Relaxed surfaces of Zr6CuSi8S4 (Cmcm)

Miller indices refer to the conventional cell with roughly a = 3.6 Å, b = 97.8 Å, c = 3.6 Å. A slab's termination, or an adsorbate's site, needn't be the most stable one. Unless it was free, the lattice is the bulk crystal's, which may come from another functional.

A (010) slab (2 Cu, 8 S, 16 Si and 12 Zr atoms), relaxed in r2SCAN with the first 18 atoms held:
38
Lattice="3.5958 0 0 0 3.5967 0 0 0 62.1775" pbc="T T F"
S 0.899 0 6.176
Zr 2.697 1.798 7.136
Si 2.697 0 9.29
Si 0.899 1.798 9.294
Zr 0.899 0 11.463
Si 2.697 1.798 12.312
Si 0.899 1.798 13.834
Zr 2.697 0 14.684
Si 2.697 1.798 16.849
Si 0.899 0 16.853
Zr 0.899 1.798 19.032
S 2.697 0 19.897
S 0.899 1.798 21.868
Zr 2.697 0 22.734
Si 0.899 0 24.914
Si 2.697 1.798 24.912
Zr 0.899 1.798 27.095
S 2.697 0 27.953
S 0.899 1.798 29.926
Zr 2.697 0 30.786
Si 0.899 0 32.988
Si 2.697 1.798 32.988
Zr 0.899 1.798 35.152
Si 2.697 0 36.104
Cu 0.899 0 37.65
Cu 2.697 1.798 37.649
Si 0.899 1.798 39.195
Zr 2.697 0 40.148
Si 0.899 0 42.311
Si 2.697 1.798 42.311
Zr 0.899 1.798 44.514
S 2.697 0 45.373
S 0.899 1.798 47.344
Zr 2.697 0 48.2
Si 0.899 0 50.384
Si 2.697 1.798 50.384
Zr 0.899 1.798 52.54
S 2.697 0 53.496

A (010) slab with H added as an adsorbate (8 Cu, 1 H, 32 S, 64 Si and 48 Zr atoms), relaxed in r2SCAN with the first 80 atoms held:
153
Lattice="0 7.1935 0 -7.1916 -3.5967 0 0 0 62.1775" pbc="T T F"
S -4.495 0 6.181
S -0.899 0 6.181
S -4.495 3.597 6.181
S -0.899 3.597 6.181
Zr -6.293 -1.798 7.137
Zr -6.293 1.798 7.137
Zr -2.697 1.798 7.137
Zr -2.697 5.395 7.137
Si -4.495 -1.798 9.293
Si -6.293 0 9.293
Si -2.697 0 9.293
Si -4.495 1.798 9.293
Si -0.899 1.798 9.293
Si -6.293 3.597 9.293
Si -2.697 3.597 9.293
Si -0.899 5.395 9.293
Zr -4.495 0 11.476
Zr -0.899 0 11.476
Zr -4.495 3.597 11.476
Zr -0.899 3.597 11.476
S -6.293 -1.798 12.335
S -6.293 1.798 12.335
S -2.697 1.798 12.335
S -2.697 5.395 12.335
S -4.495 0 14.306
S -0.899 0 14.306
S -4.495 3.597 14.306
S -0.899 3.597 14.306
Zr -6.293 -1.798 15.168
Zr -6.293 1.798 15.168
Zr -2.697 1.798 15.168
Zr -2.697 5.395 15.168
Si -4.495 -1.798 17.372
Si -6.293 0 17.369
Si -2.697 0 17.369
Si -4.495 1.798 17.372
Si -0.899 1.798 17.372
Si -6.293 3.597 17.369
Si -2.697 3.597 17.369
Si -0.899 5.395 17.372
Zr -4.495 0 19.533
Zr -0.899 0 19.533
Zr -4.495 3.597 19.533
Zr -0.899 3.597 19.533
Si -6.293 -1.798 20.483
Si -6.293 1.798 20.483
Si -2.697 1.798 20.483
Si -2.697 5.395 20.483
Cu -4.495 -1.798 22.029
Cu -6.293 0 22.03
Cu -2.697 0 22.03
Cu -4.495 1.798 22.029
Cu -0.899 1.798 22.029
Cu -6.293 3.597 22.03
Cu -2.697 3.597 22.03
Cu -0.899 5.395 22.029
Si -4.495 0 23.576
Si -0.899 0 23.576
Si -4.495 3.597 23.576
Si -0.899 3.597 23.576
Zr -6.293 -1.798 24.526
Zr -6.293 1.798 24.526
Zr -2.697 1.798 24.526
Zr -2.697 5.395 24.526
Si -4.495 -1.798 26.69
Si -6.293 0 26.687
Si -2.697 0 26.687
Si -4.495 1.798 26.69
Si -0.899 1.798 26.69
Si -6.293 3.597 26.687
Si -2.697 3.597 26.687
Si -0.899 5.395 26.69
Zr -4.495 0 28.891
Zr -0.899 0 28.891
Zr -4.495 3.597 28.891
Zr -0.899 3.597 28.891
S -6.293 -1.798 29.754
S -6.293 1.798 29.754
S -2.697 1.798 29.754
S -2.697 5.395 29.754
S -4.495 0 31.726
S -0.899 0 31.725
S -4.495 3.597 31.725
S -0.899 3.597 31.726
Zr -6.293 -1.798 32.581
Zr -6.293 1.798 32.581
Zr -2.697 1.798 32.581
Zr -2.697 5.395 32.581
Si -4.495 -1.798 34.763
Si -6.293 0 34.767
Si -2.697 0 34.768
Si -4.495 1.798 34.763
Si -0.899 1.798 34.763
Si -6.293 3.597 34.768
Si -2.697 3.597 34.768
Si -0.899 5.395 34.763
Zr -4.495 0 36.946
Zr -0.899 0 36.945
Zr -4.495 3.597 36.945
Zr -0.899 3.597 36.946
S -6.293 -1.798 37.809
S -6.293 1.798 37.809
S -2.697 1.798 37.809
S -2.697 5.395 37.809
S -4.495 0 39.782
S -0.899 0 39.782
S -4.495 3.597 39.782
S -0.899 3.597 39.782
Zr -6.293 -1.798 40.647
Zr -6.293 1.798 40.647
Zr -2.697 1.798 40.647
Zr -2.697 5.395 40.647
Si -4.495 -1.798 42.828
Si -6.293 0 42.829
Si -2.697 0 42.829
Si -4.495 1.798 42.828
Si -0.899 1.799 42.828
Si -6.293 3.597 42.829
Si -2.697 3.597 42.829
Si -0.899 5.395 42.828
Zr -4.495 0 44.996
Zr -0.899 0 44.996
Zr -4.494 3.597 44.996
Zr -0.899 3.597 44.996
Si -6.293 -1.799 45.853
Si -6.293 1.799 45.853
Si -2.697 1.798 45.852
Si -2.697 5.395 45.852
Si -4.496 -1.8 47.373
Si -4.496 1.8 47.373
Si -0.897 1.797 47.373
Si -0.897 5.396 47.373
Zr -6.293 0 48.226
Zr -2.698 0 48.223
Zr -6.293 3.597 48.234
Zr -2.696 3.597 48.223
Si -6.293 -1.801 50.407
Si -4.495 0 50.379
Si -0.893 0 50.409
Si -6.293 1.801 50.407
Si -2.697 1.798 50.382
Si -4.5 3.597 50.409
Si -0.898 3.597 50.379
Si -2.697 5.395 50.382
Zr -4.448 -1.745 52.524
Zr -4.448 1.745 52.524
Zr -0.946 1.852 52.524
Zr -0.946 5.342 52.524
S -6.293 0 53.549
S -2.669 0 53.539
S -6.293 3.597 53.492
S -2.724 3.597 53.539
H -6.293 3.597 54.841

A (010) slab with H added as an adsorbate (8 Cu, 1 H, 32 S, 64 Si and 48 Zr atoms), relaxed in r2SCAN with the first 80 atoms held:
153
Lattice="0 7.1935 0 -7.1916 -3.5967 0 0 0 62.1775" pbc="T T F"
S -4.495 0 6.181
S -0.899 0 6.181
S -4.495 3.597 6.181
S -0.899 3.597 6.181
Zr -6.293 -1.798 7.137
Zr -6.293 1.798 7.137
Zr -2.697 1.798 7.137
Zr -2.697 5.395 7.137
Si -4.495 -1.798 9.293
Si -6.293 0 9.293
Si -2.697 0 9.293
Si -4.495 1.798 9.293
Si -0.899 1.798 9.293
Si -6.293 3.597 9.293
Si -2.697 3.597 9.293
Si -0.899 5.395 9.293
Zr -4.495 0 11.476
Zr -0.899 0 11.476
Zr -4.495 3.597 11.476
Zr -0.899 3.597 11.476
S -6.293 -1.798 12.335
S -6.293 1.798 12.335
S -2.697 1.798 12.335
S -2.697 5.395 12.335
S -4.495 0 14.306
S -0.899 0 14.306
S -4.495 3.597 14.306
S -0.899 3.597 14.306
Zr -6.293 -1.798 15.168
Zr -6.293 1.798 15.168
Zr -2.697 1.798 15.168
Zr -2.697 5.395 15.168
Si -4.495 -1.798 17.372
Si -6.293 0 17.369
Si -2.697 0 17.369
Si -4.495 1.798 17.372
Si -0.899 1.798 17.372
Si -6.293 3.597 17.369
Si -2.697 3.597 17.369
Si -0.899 5.395 17.372
Zr -4.495 0 19.533
Zr -0.899 0 19.533
Zr -4.495 3.597 19.533
Zr -0.899 3.597 19.533
Si -6.293 -1.798 20.483
Si -6.293 1.798 20.483
Si -2.697 1.798 20.483
Si -2.697 5.395 20.483
Cu -4.495 -1.798 22.029
Cu -6.293 0 22.03
Cu -2.697 0 22.03
Cu -4.495 1.798 22.029
Cu -0.899 1.798 22.029
Cu -6.293 3.597 22.03
Cu -2.697 3.597 22.03
Cu -0.899 5.395 22.029
Si -4.495 0 23.576
Si -0.899 0 23.576
Si -4.495 3.597 23.576
Si -0.899 3.597 23.576
Zr -6.293 -1.798 24.526
Zr -6.293 1.798 24.526
Zr -2.697 1.798 24.526
Zr -2.697 5.395 24.526
Si -4.495 -1.798 26.69
Si -6.293 0 26.687
Si -2.697 0 26.687
Si -4.495 1.798 26.69
Si -0.899 1.798 26.69
Si -6.293 3.597 26.687
Si -2.697 3.597 26.687
Si -0.899 5.395 26.69
Zr -4.495 0 28.891
Zr -0.899 0 28.891
Zr -4.495 3.597 28.891
Zr -0.899 3.597 28.891
S -6.293 -1.798 29.754
S -6.293 1.798 29.754
S -2.697 1.798 29.754
S -2.697 5.395 29.754
S -4.495 0 31.725
S -0.899 0 31.725
S -4.495 3.597 31.725
S -0.899 3.597 31.725
Zr -6.293 -1.798 32.58
Zr -6.293 1.798 32.58
Zr -2.697 1.798 32.58
Zr -2.697 5.395 32.58
Si -4.495 -1.798 34.762
Si -6.293 0 34.767
Si -2.697 0 34.767
Si -4.495 1.798 34.762
Si -0.899 1.798 34.762
Si -6.293 3.597 34.767
Si -2.697 3.597 34.767
Si -0.899 5.395 34.762
Zr -4.495 0 36.945
Zr -0.899 0 36.945
Zr -4.495 3.597 36.945
Zr -0.899 3.597 36.945
S -6.293 -1.798 37.807
S -6.293 1.798 37.807
S -2.697 1.798 37.807
S -2.697 5.395 37.807
S -4.495 0 39.781
S -0.899 0 39.781
S -4.495 3.597 39.781
S -0.899 3.597 39.781
Zr -6.293 -1.798 40.644
Zr -6.293 1.798 40.645
Zr -2.697 1.798 40.645
Zr -2.697 5.395 40.644
Si -4.495 -1.798 42.83
Si -6.293 0 42.826
Si -2.697 0 42.826
Si -4.495 1.798 42.829
Si -0.899 1.798 42.829
Si -6.293 3.597 42.826
Si -2.697 3.597 42.826
Si -0.899 5.395 42.829
Zr -4.495 0 44.993
Zr -0.899 0 44.993
Zr -4.495 3.597 44.993
Zr -0.899 3.597 44.993
Si -6.293 -1.798 45.855
Si -6.293 1.798 45.853
Si -2.697 1.798 45.853
Si -2.696 5.395 45.855
Si -4.495 -1.798 47.378
Si -4.495 1.798 47.377
Si -0.9 1.798 47.379
Si -0.898 5.395 47.379
Zr -6.291 0 48.229
Zr -2.699 0 48.229
Zr -6.291 3.597 48.229
Zr -2.699 3.597 48.229
Si -6.294 -1.798 50.404
Si -4.495 0.005 50.417
Si -0.899 0 50.4
Si -6.292 1.798 50.391
Si -2.697 1.798 50.391
Si -4.495 3.592 50.417
Si -0.899 3.597 50.4
Si -2.695 5.395 50.404
Zr -4.495 1.798 52.589
Zr -0.893 1.798 52.575
Zr -0.905 5.395 52.575
Zr -4.495 -1.798 52.664
S -6.328 0.041 53.509
S -2.662 0.041 53.509
S -6.328 3.556 53.509
S -2.662 3.556 53.509
H -4.495 -1.798 54.518

A (010) slab with H added as an adsorbate (8 Cu, 1 H, 32 S, 64 Si and 48 Zr atoms), relaxed in r2SCAN with the first 72 atoms held:
153
Lattice="0 7.1935 0 -7.1916 -3.5967 0 0 0 62.1775" pbc="T T F"
S -6.293 0 6.176
S -2.697 0 6.176
S -6.293 3.597 6.176
S -2.697 3.597 6.176
Zr -4.495 -1.798 7.136
Zr -4.495 1.798 7.136
Zr -0.899 1.798 7.136
Zr -0.899 5.395 7.136
Si -6.293 -1.798 9.294
Si -4.495 0 9.29
Si -0.899 0 9.29
Si -6.293 1.798 9.294
Si -2.697 1.798 9.294
Si -4.495 3.597 9.29
Si -0.899 3.597 9.29
Si -2.697 5.395 9.294
Zr -6.293 0 11.463
Zr -2.697 0 11.463
Zr -6.293 3.597 11.463
Zr -2.697 3.597 11.463
Si -4.495 -1.798 12.312
Si -4.495 1.798 12.312
Si -0.899 1.798 12.312
Si -0.899 5.395 12.312
Si -6.293 -1.798 13.834
Si -6.293 1.798 13.834
Si -2.697 1.798 13.834
Si -2.697 5.395 13.834
Zr -4.495 0 14.684
Zr -0.899 0 14.684
Zr -4.495 3.597 14.684
Zr -0.899 3.597 14.684
Si -4.495 -1.798 16.849
Si -4.495 1.798 16.849
Si -0.899 1.798 16.849
Si -0.899 5.395 16.849
Si -6.293 0 16.853
Si -2.697 0 16.853
Si -6.293 3.597 16.853
Si -2.697 3.597 16.853
Zr -6.293 -1.798 19.032
Zr -6.293 1.798 19.032
Zr -2.697 1.798 19.032
Zr -2.697 5.395 19.032
S -4.495 0 19.897
S -0.899 0 19.897
S -4.495 3.597 19.897
S -0.899 3.597 19.897
S -6.293 -1.798 21.868
S -6.293 1.798 21.868
S -2.697 1.798 21.868
S -2.697 5.395 21.868
Zr -4.495 0 22.734
Zr -0.899 0 22.734
Zr -4.495 3.597 22.734
Zr -0.899 3.597 22.734
Si -4.495 -1.798 24.912
Si -6.293 0 24.914
Si -2.697 0 24.914
Si -4.495 1.798 24.912
Si -0.899 1.798 24.912
Si -6.293 3.597 24.914
Si -2.697 3.597 24.914
Si -0.899 5.395 24.912
Zr -6.293 -1.798 27.095
Zr -6.293 1.798 27.095
Zr -2.697 1.798 27.095
Zr -2.697 5.395 27.095
S -4.495 0 27.953
S -0.899 0 27.953
S -4.495 3.597 27.953
S -0.899 3.597 27.953
S -6.293 -1.798 29.924
S -6.293 1.798 29.924
S -2.697 1.798 29.924
S -2.697 5.395 29.924
Zr -4.495 0 30.787
Zr -0.899 0 30.787
Zr -4.495 3.597 30.787
Zr -0.899 3.597 30.787
Si -4.495 -1.798 32.988
Si -6.293 0 32.991
Si -2.697 0 32.991
Si -4.495 1.798 32.988
Si -0.899 1.798 32.988
Si -6.293 3.597 32.991
Si -2.697 3.597 32.991
Si -0.899 5.395 32.988
Zr -6.293 -1.798 35.154
Zr -6.293 1.798 35.154
Zr -2.697 1.798 35.154
Zr -2.697 5.395 35.154
Si -4.495 0 36.112
Si -0.899 0 36.112
Si -4.495 3.597 36.112
Si -0.899 3.597 36.112
Cu -4.495 -1.798 37.656
Cu -6.293 0 37.656
Cu -2.697 0 37.656
Cu -4.495 1.798 37.656
Cu -0.899 1.798 37.656
Cu -6.293 3.597 37.656
Cu -2.697 3.597 37.656
Cu -0.899 5.395 37.656
Si -6.293 -1.798 39.2
Si -6.293 1.798 39.2
Si -2.697 1.798 39.2
Si -2.697 5.395 39.2
Zr -4.495 0 40.157
Zr -0.899 0 40.157
Zr -4.495 3.597 40.157
Zr -0.899 3.597 40.157
Si -4.495 -1.798 42.32
Si -6.293 0 42.323
Si -2.697 0 42.323
Si -4.495 1.798 42.32
Si -0.899 1.798 42.32
Si -6.293 3.597 42.323
Si -2.697 3.597 42.323
Si -0.899 5.395 42.32
Zr -6.292 -1.799 44.523
Zr -6.292 1.799 44.523
Zr -2.698 1.799 44.523
Zr -2.698 5.394 44.523
S -4.495 0 45.388
S -0.9 0 45.388
S -4.495 3.597 45.388
S -0.898 3.597 45.388
S -6.29 -1.8 47.359
S -6.29 1.8 47.359
S -2.7 1.8 47.359
S -2.7 5.394 47.359
Zr -4.495 0 48.209
Zr -0.899 0 48.206
Zr -4.495 3.597 48.218
Zr -0.899 3.597 48.206
Si -4.495 -1.801 50.412
Si -6.294 0 50.378
Si -2.696 0 50.378
Si -4.495 1.801 50.412
Si -0.899 1.798 50.388
Si -6.286 3.597 50.408
Si -2.704 3.597 50.408
Si -0.899 5.395 50.388
Zr -6.34 -1.744 52.524
Zr -6.34 1.744 52.524
Zr -2.649 1.744 52.524
Zr -2.649 5.449 52.524
S -4.495 0 53.542
S -0.868 0 53.531
S -4.495 3.597 53.492
S -0.93 3.597 53.531
H -4.495 3.597 54.841

A (010) slab with CO added as an adsorbate (1 C, 8 Cu, 1 O, 32 S, 64 Si and 48 Zr atoms), relaxed in r2SCAN with the first 80 atoms held:
154
Lattice="0 7.1935 0 -7.1916 -3.5967 0 0 0 62.1775" pbc="T T F"
S -4.495 0 6.181
S -0.899 0 6.181
S -4.495 3.597 6.181
S -0.899 3.597 6.181
Zr -6.293 -1.798 7.137
Zr -6.293 1.798 7.137
Zr -2.697 1.798 7.137
Zr -2.697 5.395 7.137
Si -4.495 -1.798 9.293
Si -6.293 0 9.293
Si -2.697 0 9.293
Si -4.495 1.798 9.293
Si -0.899 1.798 9.293
Si -6.293 3.597 9.293
Si -2.697 3.597 9.293
Si -0.899 5.395 9.293
Zr -4.495 0 11.476
Zr -0.899 0 11.476
Zr -4.495 3.597 11.476
Zr -0.899 3.597 11.476
S -6.293 -1.798 12.335
S -6.293 1.798 12.335
S -2.697 1.798 12.335
S -2.697 5.395 12.335
S -4.495 0 14.306
S -0.899 0 14.306
S -4.495 3.597 14.306
S -0.899 3.597 14.306
Zr -6.293 -1.798 15.168
Zr -6.293 1.798 15.168
Zr -2.697 1.798 15.168
Zr -2.697 5.395 15.168
Si -4.495 -1.798 17.372
Si -6.293 0 17.369
Si -2.697 0 17.369
Si -4.495 1.798 17.372
Si -0.899 1.798 17.372
Si -6.293 3.597 17.369
Si -2.697 3.597 17.369
Si -0.899 5.395 17.372
Zr -4.495 0 19.533
Zr -0.899 0 19.533
Zr -4.495 3.597 19.533
Zr -0.899 3.597 19.533
Si -6.293 -1.798 20.483
Si -6.293 1.798 20.483
Si -2.697 1.798 20.483
Si -2.697 5.395 20.483
Cu -4.495 -1.798 22.029
Cu -6.293 0 22.03
Cu -2.697 0 22.03
Cu -4.495 1.798 22.029
Cu -0.899 1.798 22.029
Cu -6.293 3.597 22.03
Cu -2.697 3.597 22.03
Cu -0.899 5.395 22.029
Si -4.495 0 23.576
Si -0.899 0 23.576
Si -4.495 3.597 23.576
Si -0.899 3.597 23.576
Zr -6.293 -1.798 24.526
Zr -6.293 1.798 24.526
Zr -2.697 1.798 24.526
Zr -2.697 5.395 24.526
Si -4.495 -1.798 26.69
Si -6.293 0 26.687
Si -2.697 0 26.687
Si -4.495 1.798 26.69
Si -0.899 1.798 26.69
Si -6.293 3.597 26.687
Si -2.697 3.597 26.687
Si -0.899 5.395 26.69
Zr -4.495 0 28.891
Zr -0.899 0 28.891
Zr -4.495 3.597 28.891
Zr -0.899 3.597 28.891
S -6.293 -1.798 29.754
S -6.293 1.798 29.754
S -2.697 1.798 29.754
S -2.697 5.395 29.754
S -4.495 0 31.725
S -0.899 0 31.725
S -4.495 3.597 31.725
S -0.899 3.597 31.725
Zr -6.293 -1.798 32.58
Zr -6.293 1.798 32.58
Zr -2.697 1.798 32.58
Zr -2.697 5.395 32.58
Si -4.495 -1.798 34.762
Si -6.293 0 34.767
Si -2.697 0 34.767
Si -4.495 1.798 34.762
Si -0.899 1.798 34.762
Si -6.293 3.597 34.767
Si -2.697 3.597 34.767
Si -0.899 5.395 34.762
Zr -4.495 0 36.945
Zr -0.899 0 36.945
Zr -4.495 3.597 36.945
Zr -0.899 3.597 36.945
S -6.293 -1.798 37.808
S -6.293 1.798 37.808
S -2.697 1.798 37.808
S -2.697 5.395 37.808
S -4.495 0 39.782
S -0.899 0 39.781
S -4.495 3.597 39.782
S -0.899 3.597 39.781
Zr -6.293 -1.798 40.645
Zr -6.293 1.798 40.645
Zr -2.697 1.798 40.645
Zr -2.697 5.395 40.645
Si -4.495 -1.798 42.829
Si -6.293 0 42.826
Si -2.697 0 42.826
Si -4.495 1.798 42.829
Si -0.899 1.798 42.829
Si -6.293 3.597 42.826
Si -2.697 3.597 42.826
Si -0.899 5.395 42.829
Zr -4.495 0 44.994
Zr -0.899 0 44.994
Zr -4.495 3.597 44.994
Zr -0.899 3.597 44.994
Si -6.293 -1.798 45.854
Si -6.292 1.798 45.854
Si -2.697 1.798 45.854
Si -2.696 5.395 45.854
Si -4.495 -1.798 47.374
Si -4.495 1.798 47.375
Si -0.899 1.798 47.376
Si -0.899 5.395 47.376
Zr -6.291 -0.001 48.226
Zr -2.698 -0.001 48.226
Zr -6.291 3.597 48.226
Zr -2.698 3.597 48.226
Si -6.287 -1.798 50.395
Si -4.495 -0.002 50.406
Si -0.899 0 50.393
Si -6.293 1.798 50.391
Si -2.697 1.798 50.391
Si -4.495 3.599 50.406
Si -0.899 3.597 50.393
Si -2.703 5.395 50.395
Zr -0.89 1.798 52.541
Zr -0.908 5.395 52.541
Zr -4.495 -1.798 52.607
Zr -4.495 1.798 52.554
S -6.321 0.03 53.514
S -2.669 0.03 53.514
S -6.321 3.567 53.514
S -2.669 3.567 53.514
C -4.495 -1.798 55.03
O -4.495 -1.798 56.158

A (010) slab with CO added as an adsorbate (1 C, 8 Cu, 1 O, 32 S, 64 Si and 48 Zr atoms), relaxed in r2SCAN with the first 72 atoms held:
154
Lattice="0 7.1935 0 -7.1916 -3.5967 0 0 0 62.1775" pbc="T T F"
S -6.293 0 6.176
S -2.697 0 6.176
S -6.293 3.597 6.176
S -2.697 3.597 6.176
Zr -4.495 -1.798 7.136
Zr -4.495 1.798 7.136
Zr -0.899 1.798 7.136
Zr -0.899 5.395 7.136
Si -6.293 -1.798 9.294
Si -4.495 0 9.29
Si -0.899 0 9.29
Si -6.293 1.798 9.294
Si -2.697 1.798 9.294
Si -4.495 3.597 9.29
Si -0.899 3.597 9.29
Si -2.697 5.395 9.294
Zr -6.293 0 11.463
Zr -2.697 0 11.463
Zr -6.293 3.597 11.463
Zr -2.697 3.597 11.463
Si -4.495 -1.798 12.312
Si -4.495 1.798 12.312
Si -0.899 1.798 12.312
Si -0.899 5.395 12.312
Si -6.293 -1.798 13.834
Si -6.293 1.798 13.834
Si -2.697 1.798 13.834
Si -2.697 5.395 13.834
Zr -4.495 0 14.684
Zr -0.899 0 14.684
Zr -4.495 3.597 14.684
Zr -0.899 3.597 14.684
Si -4.495 -1.798 16.849
Si -4.495 1.798 16.849
Si -0.899 1.798 16.849
Si -0.899 5.395 16.849
Si -6.293 0 16.853
Si -2.697 0 16.853
Si -6.293 3.597 16.853
Si -2.697 3.597 16.853
Zr -6.293 -1.798 19.032
Zr -6.293 1.798 19.032
Zr -2.697 1.798 19.032
Zr -2.697 5.395 19.032
S -4.495 0 19.897
S -0.899 0 19.897
S -4.495 3.597 19.897
S -0.899 3.597 19.897
S -6.293 -1.798 21.868
S -6.293 1.798 21.868
S -2.697 1.798 21.868
S -2.697 5.395 21.868
Zr -4.495 0 22.734
Zr -0.899 0 22.734
Zr -4.495 3.597 22.734
Zr -0.899 3.597 22.734
Si -4.495 -1.798 24.912
Si -6.293 0 24.914
Si -2.697 0 24.914
Si -4.495 1.798 24.912
Si -0.899 1.798 24.912
Si -6.293 3.597 24.914
Si -2.697 3.597 24.914
Si -0.899 5.395 24.912
Zr -6.293 -1.798 27.095
Zr -6.293 1.798 27.095
Zr -2.697 1.798 27.095
Zr -2.697 5.395 27.095
S -4.495 0 27.953
S -0.899 0 27.953
S -4.495 3.597 27.953
S -0.899 3.597 27.953
S -6.293 -1.798 29.923
S -6.293 1.798 29.923
S -2.697 1.798 29.923
S -2.697 5.395 29.923
Zr -4.495 0 30.786
Zr -0.899 0 30.786
Zr -4.495 3.597 30.786
Zr -0.899 3.597 30.786
Si -4.495 -1.798 32.987
Si -6.293 0 32.99
Si -2.697 0 32.99
Si -4.495 1.798 32.987
Si -0.899 1.798 32.987
Si -6.293 3.597 32.99
Si -2.697 3.597 32.99
Si -0.899 5.395 32.987
Zr -6.293 -1.798 35.152
Zr -6.293 1.798 35.152
Zr -2.697 1.798 35.152
Zr -2.697 5.395 35.152
Si -4.495 0 36.109
Si -0.899 0 36.109
Si -4.495 3.597 36.109
Si -0.899 3.597 36.109
Cu -4.495 -1.798 37.654
Cu -6.293 0 37.653
Cu -2.697 0 37.653
Cu -4.495 1.798 37.654
Cu -0.899 1.798 37.654
Cu -6.293 3.597 37.653
Cu -2.697 3.597 37.653
Cu -0.899 5.395 37.654
Si -6.293 -1.798 39.198
Si -6.293 1.798 39.198
Si -2.697 1.798 39.198
Si -2.697 5.395 39.198
Zr -4.495 0 40.154
Zr -0.899 0 40.154
Zr -4.495 3.597 40.154
Zr -0.899 3.597 40.154
Si -4.495 -1.798 42.317
Si -6.293 0 42.32
Si -2.697 0 42.32
Si -4.495 1.798 42.317
Si -0.899 1.798 42.317
Si -6.293 3.597 42.32
Si -2.697 3.597 42.32
Si -0.899 5.395 42.317
Zr -6.293 -1.798 44.521
Zr -6.293 1.798 44.521
Zr -2.697 1.798 44.521
Zr -2.697 5.395 44.521
S -4.495 0 45.383
S -0.899 0 45.383
S -4.495 3.597 45.383
S -0.899 3.597 45.383
S -6.293 -1.798 47.354
S -6.293 1.798 47.351
S -2.696 1.798 47.353
S -2.698 5.395 47.353
Zr -4.496 0 48.206
Zr -0.897 0 48.206
Zr -4.496 3.596 48.206
Zr -0.897 3.597 48.206
Si -4.502 -1.798 50.395
Si -6.293 -0.002 50.401
Si -2.697 0 50.387
Si -4.495 1.798 50.39
Si -0.892 1.798 50.395
Si -6.293 3.599 50.401
Si -2.697 3.597 50.387
Si -0.899 5.395 50.39
Zr -2.689 1.798 52.538
Zr -2.705 5.395 52.538
Zr -6.293 -1.798 52.604
Zr -6.293 1.798 52.552
S -4.468 0.029 53.509
S -0.926 -0.029 53.509
S -4.468 3.568 53.509
S -0.926 3.626 53.509
C -6.293 -1.798 55.033
O -6.293 -1.798 56.161
